Relaxed structures from a DFT study of F on O's site in GeO2 (P42/mnm)

They can include metastable forms and reference structures, such as a clean host or a free molecule. Learned potentials proposed many of the starting structures, and made any amorphous part.

A periodic cell (FGe48O95, charge +1), relaxed in HSE06:
144
Lattice="0 8.8155 8.5845 8.8155 0 -8.5845 0 8.8155 -8.5845" pbc="T T T"
O 7.474 7.465 -14.307
Ge 6.607 6.618 -12.88
O 5.265 7.966 -12.88
O 7.974 9.66 -12.876
O 7.476 7.456 -11.452
Ge 4.412 8.82 -11.451
O 5.764 10.173 -11.452
O 7.468 11.877 -11.451
O 7.968 5.265 -10.021
Ge 6.612 6.612 -10.018
O 5.271 7.969 -10.026
O 3.561 9.68 -10.026
O 7.961 9.669 -10.015
Ge 6.621 11.03 -10.025
O 5.261 12.37 -10.015
O 7.968 14.08 -10.009
O 7.469 3.062 -8.579
O 5.75 5.76 -8.586
O 3.082 7.491 -8.636
O 7.461 7.465 -8.585
Ge 4.425 8.834 -8.599
Ge 8.813 8.817 -8.582
O 1.352 10.159 -8.586
O 5.756 10.165 -8.599
O 7.464 11.873 -8.577
Ge 4.408 13.221 -8.582
O 5.765 14.57 -8.578
O 7.476 16.272 -8.578
O 7.974 0.844 -7.154
Ge 6.612 2.206 -7.151
O 5.251 3.567 -7.154
O 7.959 5.261 -7.153
Ge 6.611 6.609 -7.155
Ge 2.279 6.688 -7.234
O 5.246 7.956 -7.156
O 3.547 9.655 -7.156
O 7.951 9.668 -7.153
Ge 2.2 11.019 -7.155
Ge 6.585 10.993 -7.172
O 5.259 12.359 -7.153
O 3.526 5.28 -7.147
O 0.872 7.934 -7.147
O 7.977 14.075 -7.129
Ge 6.607 15.434 -7.15
O 5.761 1.354 -5.723
O 3.056 3.067 -5.723
O 7.463 3.057 -5.723
Ge 4.408 4.415 -5.723
F 1.343 5.751 -5.722
O 5.747 5.763 -5.723
O 3.033 7.442 -5.723
O 7.456 7.466 -5.723
Ge 0.006 8.817 -5.723
Ge 4.418 8.827 -5.723
Ge 8.81 8.811 -5.723
O 1.354 10.156 -5.723
O 5.745 10.153 -5.723
O 7.417 11.825 -5.723
O 3.057 11.864 -5.723
Ge 8.686 13.095 -5.723
Ge 4.402 13.218 -5.723
O 5.765 14.567 -5.723
O 3.557 0.858 -4.295
Ge 2.21 2.201 -4.296
Ge 6.612 2.206 -4.295
O 5.251 3.567 -4.291
O 3.526 5.28 -4.298
O 7.959 5.261 -4.292
Ge 6.611 6.609 -4.29
O 0.872 7.934 -4.298
O 5.246 7.955 -4.289
O 3.547 9.655 -4.289
O 7.951 9.668 -4.292
Ge 2.2 11.019 -4.29
Ge 6.585 10.993 -4.273
O 0.852 12.367 -4.292
O 5.259 12.359 -4.292
O 3.556 14.074 -4.294
O 7.978 14.075 -4.316
Ge 2.279 6.688 -4.212
O 3.048 3.069 -2.868
Ge 0.006 4.415 -2.866
Ge 4.403 4.409 -2.857
O 1.367 5.776 -2.869
O 5.75 5.76 -2.859
O 7.461 7.465 -2.86
Ge 0 8.812 -2.856
Ge 8.813 8.817 -2.864
O 1.352 10.158 -2.859
O 3.056 11.869 -2.86
O 7.464 11.873 -2.868
Ge 0 13.224 -2.862
Ge 4.408 13.222 -2.864
O 1.348 14.572 -2.872
O 5.765 14.57 -2.867
O 3.058 16.282 -2.873
O 3.082 7.491 -2.81
Ge 4.425 8.834 -2.846
O 5.756 10.165 -2.847
Ge 2.199 15.423 -1.462
Ge 2.203 2.205 -1.434
O 0.856 3.561 -1.437
O 3.552 5.263 -1.425
Ge 2.199 6.608 -1.399
Ge 6.612 6.612 -1.427
O 0.855 7.96 -1.425
O 5.271 7.969 -1.419
O 3.561 9.68 -1.419
O 7.961 9.67 -1.431
Ge 2.203 11.02 -1.427
Ge 6.621 11.03 -1.421
O 0.856 12.377 -1.424
O 5.261 12.37 -1.431
O 3.552 14.079 -1.436
O 0.855 16.776 -1.436
O 3.056 3.054 -0.001
Ge 0 4.408 0.001
O 1.348 5.757 0.011
O 3.058 7.467 0.012
Ge 4.412 8.82 0.006
O 1.346 10.174 0.006
O 5.764 10.173 0.007
O 3.048 11.885 0.007
Ge 0.006 13.23 0.005
Ge 4.403 13.224 -0.005
O 1.367 14.591 0.008
O 0.852 3.552 1.431
O 3.556 5.259 1.433
Ge 2.206 6.614 1.439
O 0.85 7.965 1.433
O 5.265 7.966 1.434
O 3.557 9.673 1.434
Ge 2.21 11.016 1.435
O 0.851 12.386 1.455
Ge 0.001 4.409 2.862
O 1.351 5.759 2.862
O 3.059 7.468 2.862
Ge 4.409 8.818 2.862
O 1.343 10.173 2.862
Ge 2.206 6.614 4.284
O 0.85 7.965 4.291
O 0.851 12.386 4.268
O 1.346 10.174 5.717
Ge 0 8.812 8.58

A periodic cell (FGe48O95, charge +1), relaxed in DD-r2SCAN (24.9% exact exchange):
144
Lattice="0 8.7384 8.5328 8.7384 0 -8.5328 0 8.7384 -8.5328" pbc="T T T"
O 7.41 7.402 -14.221
Ge 6.55 6.559 -12.802
O 5.221 7.893 -12.802
O 7.901 9.578 -12.798
O 7.413 7.394 -11.383
Ge 4.373 8.743 -11.382
O 5.711 10.08 -11.382
O 7.405 11.775 -11.381
O 7.895 5.221 -9.96
Ge 6.554 6.553 -9.957
O 5.227 7.896 -9.965
O 3.526 9.597 -9.965
O 7.889 9.587 -9.954
Ge 6.563 10.933 -9.963
O 5.218 12.258 -9.954
O 7.895 13.959 -9.949
O 3.057 7.427 -8.583
O 7.405 3.037 -8.527
O 5.696 5.707 -8.534
O 7.398 7.402 -8.533
Ge 8.736 8.739 -8.529
Ge 4.386 8.756 -8.547
O 1.337 10.066 -8.534
O 5.704 10.073 -8.546
O 3.032 11.767 -8.533
O 7.402 11.772 -8.524
Ge 4.369 13.105 -8.529
O 5.713 14.439 -8.526
O 7.413 16.132 -8.526
Ge 2.258 6.628 -7.19
O 7.901 0.839 -7.111
Ge 6.554 2.186 -7.108
O 5.208 3.532 -7.111
O 3.491 5.235 -7.103
O 7.886 5.217 -7.11
Ge 6.553 6.551 -7.112
O 0.865 7.861 -7.103
O 5.202 7.883 -7.113
O 3.513 9.572 -7.113
O 7.879 9.585 -7.11
Ge 2.181 10.922 -7.112
Ge 6.528 10.897 -7.127
O 5.215 12.248 -7.11
O 7.907 13.956 -7.086
Ge 6.55 15.298 -7.107
O 5.708 1.339 -5.688
O 3.033 3.041 -5.688
O 7.401 3.032 -5.688
Ge 4.37 4.374 -5.688
F 1.327 5.697 -5.688
O 5.694 5.709 -5.688
O 3.009 7.378 -5.688
O 7.393 7.402 -5.688
Ge 0.004 8.74 -5.688
Ge 4.377 8.747 -5.688
Ge 8.733 8.733 -5.688
O 1.34 10.063 -5.688
O 5.692 10.061 -5.688
O 7.356 11.725 -5.688
O 3.033 11.763 -5.688
Ge 8.616 12.986 -5.688
Ge 4.364 13.102 -5.688
O 5.712 14.436 -5.688
O 3.523 0.852 -4.269
Ge 2.19 2.181 -4.269
Ge 6.554 2.186 -4.268
O 5.208 3.532 -4.265
O 3.491 5.235 -4.273
O 7.886 5.217 -4.266
Ge 6.553 6.551 -4.264
O 0.865 7.861 -4.273
O 5.202 7.883 -4.263
O 3.513 9.572 -4.263
O 7.879 9.585 -4.266
Ge 2.181 10.922 -4.264
O 5.215 12.248 -4.266
O 0.847 12.256 -4.266
O 3.522 13.953 -4.268
O 7.907 13.956 -4.29
Ge 2.258 6.628 -4.186
Ge 6.528 10.897 -4.248
O 3.024 3.044 -2.85
O 1.352 5.721 -2.851
O 7.402 11.772 -2.851
O 1.333 14.441 -2.854
O 3.034 16.142 -2.855
Ge 0.006 4.375 -2.847
Ge 4.365 4.369 -2.839
O 5.696 5.707 -2.842
O 3.057 7.427 -2.793
O 7.398 7.402 -2.843
Ge -0.001 8.735 -2.839
Ge 8.736 8.739 -2.846
Ge 4.386 8.756 -2.829
O 1.337 10.066 -2.842
O 5.704 10.073 -2.83
O 3.032 11.767 -2.843
Ge -0.001 13.107 -2.845
Ge 4.369 13.105 -2.846
O 5.713 14.439 -2.85
Ge 2.18 15.288 -1.453
Ge 2.183 2.185 -1.425
O 0.851 3.527 -1.427
O 3.518 5.219 -1.417
Ge 2.18 6.55 -1.39
Ge 6.554 6.553 -1.418
O 0.85 7.887 -1.417
O 5.227 7.896 -1.411
O 3.526 9.597 -1.411
O 7.889 9.587 -1.422
Ge 2.183 10.923 -1.418
Ge 6.563 10.933 -1.413
O 0.851 12.265 -1.416
O 5.218 12.258 -1.422
O 3.518 13.958 -1.426
O 0.85 16.626 -1.426
Ge -0.001 4.369 0.002
O 1.333 5.703 0.011
O 3.034 7.404 0.012
Ge 4.373 8.743 0.006
O 1.331 10.082 0.007
O 5.711 10.08 0.006
O 3.024 11.782 0.007
Ge 0.006 13.114 0.004
Ge 4.365 13.107 -0.004
O 1.352 14.46 0.008
O 0.847 3.517 1.423
O 3.522 5.215 1.425
Ge 2.186 6.556 1.431
O 0.845 7.892 1.425
O 5.221 7.893 1.426
O 3.523 9.591 1.426
Ge 2.19 10.92 1.426
O 0.848 12.277 1.447
Ge 0 4.37 2.845
O 1.336 5.705 2.845
O 3.035 7.405 2.845
Ge 4.371 8.74 2.845
O 1.328 10.082 2.845
O 0.848 12.277 4.243
Ge 2.186 6.556 4.259
O 0.845 7.892 4.265
O 1.331 10.082 5.683
Ge -0.001 8.735 8.529

A periodic cell (FGe48O95, charge +1), relaxed in r2SCAN:
144
Lattice="0 8.8232 8.6103 8.8232 0 -8.6103 0 8.8232 -8.6103" pbc="T T T"
O 7.48 7.473 -14.35
Ge 6.613 6.623 -12.919
O 5.27 7.971 -12.918
O 7.98 9.669 -12.914
O 7.483 7.464 -11.486
Ge 4.415 8.827 -11.485
O 5.768 10.18 -11.486
O 7.476 11.888 -11.485
O 7.974 5.27 -10.05
O 5.277 7.975 -10.056
O 3.562 9.689 -10.056
Ge 6.627 11.039 -10.054
Ge 6.617 6.617 -10.048
O 7.967 9.679 -10.044
O 5.267 12.379 -10.044
O 7.974 14.093 -10.039
O 3.085 7.498 -8.661
O 7.476 3.065 -8.605
O 5.753 5.763 -8.612
O 7.468 7.472 -8.611
Ge 4.429 8.841 -8.624
Ge 8.82 8.824 -8.607
O 1.351 10.165 -8.612
O 5.76 10.172 -8.624
O 3.06 11.88 -8.611
O 7.472 11.884 -8.602
Ge 4.412 13.232 -8.607
O 5.769 14.581 -8.604
O 7.483 16.287 -8.603
Ge 2.281 6.693 -7.255
O 7.98 0.846 -7.176
Ge 6.618 2.207 -7.172
O 5.257 3.568 -7.176
O 3.527 5.284 -7.168
O 7.964 5.266 -7.174
Ge 6.616 6.614 -7.176
O 0.872 7.939 -7.168
O 5.252 7.96 -7.178
O 3.548 9.664 -7.178
O 7.957 9.677 -7.174
Ge 2.202 11.028 -7.176
Ge 6.591 11.003 -7.193
O 5.265 12.369 -7.174
O 7.984 14.09 -7.15
Ge 6.613 15.447 -7.171
O 5.765 1.354 -5.74
O 3.061 3.069 -5.74
O 7.471 3.06 -5.74
Ge 4.412 4.417 -5.74
F 1.341 5.754 -5.74
O 5.751 5.766 -5.74
O 3.037 7.449 -5.74
O 7.463 7.473 -5.74
Ge 0.005 8.824 -5.74
Ge 4.421 8.833 -5.74
Ge 8.817 8.818 -5.74
O 1.354 10.163 -5.74
O 5.749 10.161 -5.74
O 7.425 11.837 -5.74
O 3.061 11.876 -5.74
Ge 8.697 13.109 -5.74
Ge 4.406 13.229 -5.74
O 5.768 14.578 -5.74
O 3.559 0.859 -4.308
Ge 2.211 2.202 -4.308
Ge 6.618 2.207 -4.307
O 5.257 3.568 -4.304
O 3.527 5.284 -4.311
O 7.964 5.266 -4.305
Ge 6.616 6.614 -4.303
O 0.872 7.939 -4.311
O 5.252 7.96 -4.302
O 3.548 9.664 -4.302
O 7.957 9.677 -4.305
Ge 2.202 11.028 -4.303
Ge 6.591 11.003 -4.286
O 0.854 12.376 -4.305
O 5.265 12.369 -4.305
O 3.558 14.087 -4.307
O 7.984 14.09 -4.329
Ge 2.281 6.693 -4.224
O 3.052 3.072 -2.876
Ge 0.006 4.418 -2.874
Ge 4.407 4.412 -2.865
O 1.366 5.778 -2.877
O 5.753 5.763 -2.868
O 7.468 7.472 -2.869
Ge 0 8.819 -2.865
Ge 4.429 8.841 -2.855
Ge 8.82 8.824 -2.872
O 1.351 10.165 -2.868
O 5.76 10.172 -2.856
O 3.06 11.88 -2.869
O 7.472 11.884 -2.877
Ge -0.001 13.235 -2.871
Ge 4.412 13.232 -2.872
O 1.348 14.583 -2.881
O 5.769 14.581 -2.876
O 3.062 16.297 -2.881
O 3.085 7.498 -2.818
Ge 2.201 15.436 -1.466
Ge 2.205 2.206 -1.438
O 0.858 3.562 -1.44
O 3.553 5.268 -1.429
Ge 2.201 6.613 -1.403
Ge 6.617 6.617 -1.431
O 0.856 7.966 -1.429
O 5.277 7.974 -1.424
O 3.562 9.689 -1.424
O 7.967 9.679 -1.435
Ge 2.205 11.029 -1.431
Ge 6.627 11.039 -1.425
O 0.858 12.386 -1.429
O 5.267 12.379 -1.435
O 3.554 14.092 -1.44
O 0.856 16.789 -1.44
Ge -0.001 4.411 0.002
O 1.348 5.76 0.012
O 3.062 7.474 0.012
Ge 4.415 8.827 0.006
O 1.345 10.181 0.007
O 5.768 10.18 0.007
O 3.052 11.896 0.007
Ge 0.006 13.241 0.005
Ge 4.407 13.235 -0.004
O 1.366 14.602 0.008
O 0.854 3.553 1.436
O 3.558 5.264 1.438
Ge 2.207 6.619 1.444
O 0.852 7.97 1.438
O 5.27 7.971 1.439
O 3.559 9.682 1.439
Ge 2.211 11.025 1.439
O 0.855 12.396 1.46
Ge 0 4.412 2.871
O 1.35 5.762 2.871
O 3.063 7.475 2.871
Ge 4.413 8.825 2.871
O 1.343 10.18 2.871
Ge 2.207 6.619 4.297
O 0.852 7.97 4.304
O 0.855 12.396 4.282
O 1.345 10.181 5.735
Ge 0 8.819 8.606
